Relaxed structures: Pm-3m LaPd3(100) on P63/mmc AuSn(10-10)

4 cells of LaPd3(100) on 3 of AuSn(10-10), with [010] along [1-210]; the film is strained by +3.6% and +0.1% in the plane and −1.6% along its normal. The learned potential PET-MAD placed the film on the substrate, for up to three pairs of terminations. DFT then relaxed up to 6 Å on each side of the interface, with the rest of the substrate held and the rest of the film rigid, and the same atoms of each slab alone.

The interface (24 Au, 12 La, 36 Pd and 24 Sn atoms), relaxed in r2SCAN+rVV10:
96
Lattice="4.3343 0 0 0 16.7565 0 0 0 38.4" pbc="T T F"
Sn 0.019 1.395 6.633
Sn 0.019 6.981 6.633
Sn 0.019 12.566 6.633
Au 2.187 2.8 7.775
Au 2.185 5.575 7.783
Au 2.187 8.386 7.775
Au 2.185 11.161 7.783
Au 2.187 13.971 7.775
Au 2.185 16.746 7.783
Sn 0.018 4.188 8.889
Sn 0.018 9.774 8.889
Sn 0.018 15.359 8.889
Sn 2.168 1.397 10.272
Sn 2.168 6.983 10.272
Sn 2.168 12.568 10.272
Au 0 0 11.43
Au 0 2.793 11.43
Au 0 5.585 11.43
Au 0 8.378 11.43
Au 0 11.171 11.43
Au 0 13.964 11.43
Sn 2.167 4.189 12.681
Sn 2.167 9.775 12.681
Sn 2.167 15.36 12.681
Sn 0 1.396 13.933
Sn 0 6.982 13.933
Sn 0 12.567 13.933
Au 2.163 2.776 15.148
Au 2.163 5.601 15.148
Au 2.17 8.387 15.157
Au 2.176 11.163 15.181
Au 2.176 13.971 15.183
Au 2.17 16.747 15.157
Sn 4.326 4.187 16.236
Sn 0.007 9.768 16.472
Sn 0.008 15.366 16.473
Sn 2.559 12.566 17.631
Sn 2.062 1.136 17.701
Sn 2.062 7.245 17.703
Au 4.264 2.667 18.579
Au 4.265 5.712 18.573
Au 0.439 11.183 18.792
Au 0.439 13.948 18.793
Au 4.127 8.469 19.205
Au 4.126 16.662 19.2
Sn 2.111 4.193 19.401
Pd 1.986 1.29 20.558
Pd 1.985 7.086 20.565
Sn 1.992 9.704 20.626
Sn 1.992 15.428 20.626
Pd 1.952 12.566 21.177
Pd 4.153 5.871 21.448
Pd 4.153 2.494 21.454
Pd 4.128 10.839 21.46
Pd 4.128 14.292 21.46
Pd 1.982 4.182 21.86
La 4.166 0.099 23.126
La 4.166 8.271 23.123
Pd 2.013 10.452 23.425
Pd 2.014 14.676 23.425
Pd 2.003 2.038 23.544
Pd 2.003 6.332 23.542
La 4.205 12.564 23.608
La 4.162 4.186 23.688
Pd 2.007 8.424 25.4
Pd 4.18 10.386 25.432
Pd 4.18 14.74 25.433
Pd 2.007 16.702 25.401
Pd 4.175 1.974 25.513
Pd 4.175 6.398 25.512
Pd 2.023 12.564 25.54
Pd 2.002 4.186 25.595
Pd 2.011 2.091 27.532
La 4.174 4.186 27.523
Pd 2.011 6.28 27.532
La 4.174 8.375 27.523
Pd 2.011 10.469 27.532
La 4.174 12.564 27.523
Pd 2.011 14.658 27.532
La 4.174 16.753 27.523
Pd 4.186 2.094 29.627
Pd 2.014 4.184 29.605
Pd 4.186 6.283 29.627
Pd 2.014 8.373 29.605
Pd 4.186 10.472 29.627
Pd 2.014 12.562 29.605
Pd 4.186 14.661 29.627
Pd 2.014 16.751 29.605
Pd 2.018 2.088 31.386
Pd 2.018 6.277 31.386
Pd 2.018 10.467 31.386
Pd 2.018 14.656 31.386
La 4.186 0 31.767
La 4.186 4.19 31.767
La 4.186 8.379 31.767
La 4.186 12.568 31.767

The strained slab of Pm-3m LaPd3(100) alone (12 La and 36 Pd atoms), relaxed in r2SCAN+rVV10:
48
Lattice="4.3343 0 0 0 16.7565 0 0 0 24" pbc="T T F"
Pd 4.192 2.092 6.873
Pd 2.024 4.186 6.901
Pd 4.192 6.28 6.874
Pd 2.025 8.374 6.901
Pd 4.192 10.469 6.873
Pd 2.023 12.563 6.9
Pd 4.191 14.659 6.873
Pd 2.025 16.753 6.9
La 4.191 4.186 8.758
La 4.192 8.376 8.758
La 4.19 12.565 8.757
La 4.192 16.754 8.758
Pd 2.025 2.091 8.879
Pd 2.026 6.28 8.88
Pd 2.025 10.47 8.879
Pd 2.024 14.659 8.879
Pd 4.194 2.091 10.887
Pd 2.025 4.186 10.879
Pd 4.194 6.28 10.888
Pd 2.025 8.375 10.879
Pd 4.194 10.47 10.887
Pd 2.025 12.564 10.878
Pd 4.194 14.659 10.887
Pd 2.025 16.753 10.879
Pd 2.028 2.091 12.892
La 4.191 4.186 12.883
Pd 2.028 6.28 12.892
La 4.191 8.375 12.883
Pd 2.028 10.469 12.892
La 4.191 12.564 12.883
Pd 2.028 14.659 12.892
La 4.191 16.753 12.883
Pd 4.203 2.094 14.986
Pd 2.031 4.184 14.964
Pd 4.203 6.283 14.986
Pd 2.031 8.373 14.964
Pd 4.203 10.472 14.986
Pd 2.031 12.563 14.964
Pd 4.203 14.661 14.986
Pd 2.031 16.752 14.964
Pd 2.034 2.088 16.746
Pd 2.034 6.278 16.746
Pd 2.034 10.467 16.746
Pd 2.034 14.656 16.746
La 4.202 0.001 17.127
La 4.202 4.19 17.127
La 4.202 8.379 17.127
La 4.202 12.568 17.127

The interface (24 Au, 12 La, 36 Pd and 24 Sn atoms), relaxed in r2SCAN+rVV10:
96
Lattice="4.3343 0 0 0 16.7565 0 0 0 40.32" pbc="T T F"
Sn 0.019 1.395 7.287
Sn 0.019 6.981 7.287
Sn 0.019 12.566 7.287
Au 2.187 2.8 8.43
Au 2.185 5.575 8.438
Au 2.187 8.386 8.43
Au 2.185 11.161 8.438
Au 2.187 13.971 8.43
Au 2.185 16.746 8.438
Sn 0.018 4.188 9.544
Sn 0.018 9.774 9.544
Sn 0.018 15.359 9.544
Sn 2.168 1.397 10.926
Sn 2.168 6.983 10.926
Sn 2.168 12.568 10.926
Au 0 0 12.085
Au 0 2.793 12.085
Au 0 5.585 12.085
Au 0 8.378 12.085
Au 0 11.171 12.085
Au 0 13.964 12.085
Sn 2.167 4.189 13.336
Sn 2.167 9.775 13.336
Sn 2.167 15.36 13.336
Sn 0 1.396 14.587
Sn 0 6.982 14.587
Sn 0 12.567 14.587
Au 2.167 2.772 15.792
Au 2.167 5.605 15.796
Au 2.167 8.397 15.811
Au 2.167 16.734 15.813
Au 2.168 11.188 15.878
Au 2.168 13.937 15.858
Sn 0 4.19 16.938
Sn 0 9.836 17.03
Sn 0 15.287 17.008
Sn 2.171 1.425 18.3
Sn 2.172 6.936 18.311
Sn 2.17 12.544 18.482
Au 0.003 0.036 19.398
Au 0.005 8.328 19.398
Au 0.004 2.789 19.463
Au 0.005 5.567 19.486
Au 0.003 13.966 19.647
Au 0.003 11.158 19.745
Sn 2.172 4.15 20.633
Sn 2.17 15.677 20.648
Sn 2.172 9.411 20.673
La 0.006 1.926 22.652
La 0.006 6.254 22.67
La 0.004 14.468 22.888
La 0.005 10.432 22.951
Pd 2.173 8.333 23.137
Pd 2.172 16.589 23.145
Pd 2.173 4.087 23.215
Pd 2.173 12.45 23.262
Pd 2.172 1.942 24.895
Pd 0.006 4.08 24.902
Pd 2.172 6.227 24.904
Pd 0.006 8.251 24.948
Pd 0.005 16.66 24.929
Pd 2.172 14.556 25.027
Pd 2.174 10.354 25.056
Pd 0.006 12.467 25.055
La 0.004 1.997 26.997
Pd 2.172 4.078 26.965
La 0.003 6.158 27.003
Pd 2.172 8.25 27.025
Pd 2.172 16.665 27.014
La 0.006 10.344 27.075
Pd 2.173 12.461 27.053
La 0.004 14.579 27.062
Pd 2.172 1.984 29.035
Pd 0.006 4.081 29.035
Pd 2.172 6.173 29.035
Pd 0.006 8.27 29.035
Pd 2.172 10.363 29.035
Pd 0.006 12.459 29.035
Pd 2.172 14.552 29.035
Pd 0.006 16.648 29.035
Pd 2.171 4.078 31.045
Pd 2.171 8.267 31.045
Pd 2.171 12.456 31.045
Pd 2.171 16.645 31.045
La 0.008 1.986 31.163
La 0.008 6.175 31.163
La 0.008 10.365 31.163
La 0.008 14.554 31.163
Pd 2.17 1.982 33.015
Pd 4.333 4.079 33.029
Pd 2.17 6.171 33.015
Pd 4.333 8.268 33.029
Pd 2.17 10.36 33.015
Pd 4.333 12.457 33.029
Pd 2.17 14.549 33.015
Pd 4.333 16.647 33.029

The strained slab of Pm-3m LaPd3(100) alone (12 La and 36 Pd atoms), relaxed in r2SCAN+rVV10:
48
Lattice="4.3343 0 0 0 16.7565 0 0 0 24" pbc="T T F"
La 0.011 1.99 6.928
La 0.01 6.179 6.928
La 0.011 10.367 6.928
La 0.007 14.556 6.929
Pd 2.175 4.079 7.298
Pd 2.175 8.269 7.299
Pd 2.175 12.458 7.299
Pd 2.175 16.648 7.299
Pd 0.008 4.082 9.042
Pd 0.008 8.27 9.043
Pd 0.008 12.46 9.043
Pd 0.008 16.649 9.043
Pd 2.176 1.985 9.061
Pd 2.175 6.174 9.059
Pd 2.177 10.364 9.061
Pd 2.175 14.553 9.06
La 0.008 1.986 11.134
Pd 2.175 4.081 11.102
La 0.006 6.175 11.134
Pd 2.175 8.27 11.102
La 0.008 10.364 11.133
Pd 2.175 12.459 11.102
La 0.007 14.554 11.134
Pd 2.175 16.648 11.102
Pd 2.174 1.985 13.13
Pd 0.009 4.082 13.13
Pd 2.174 6.174 13.13
Pd 0.009 8.271 13.13
Pd 2.174 10.364 13.13
Pd 0.009 12.46 13.13
Pd 2.174 14.553 13.13
Pd 0.009 16.649 13.13
Pd 2.172 4.079 15.14
Pd 2.172 8.268 15.14
Pd 2.172 12.457 15.14
Pd 2.172 16.646 15.14
La 0.01 1.987 15.258
La 0.01 6.176 15.258
La 0.01 10.366 15.258
La 0.01 14.555 15.258
Pd 2.172 1.983 17.11
Pd 0.001 4.08 17.124
Pd 2.172 6.172 17.11
Pd 0.001 8.269 17.124
Pd 2.172 10.361 17.11
Pd 0.001 12.458 17.124
Pd 2.172 14.55 17.11
Pd 0.001 16.648 17.124
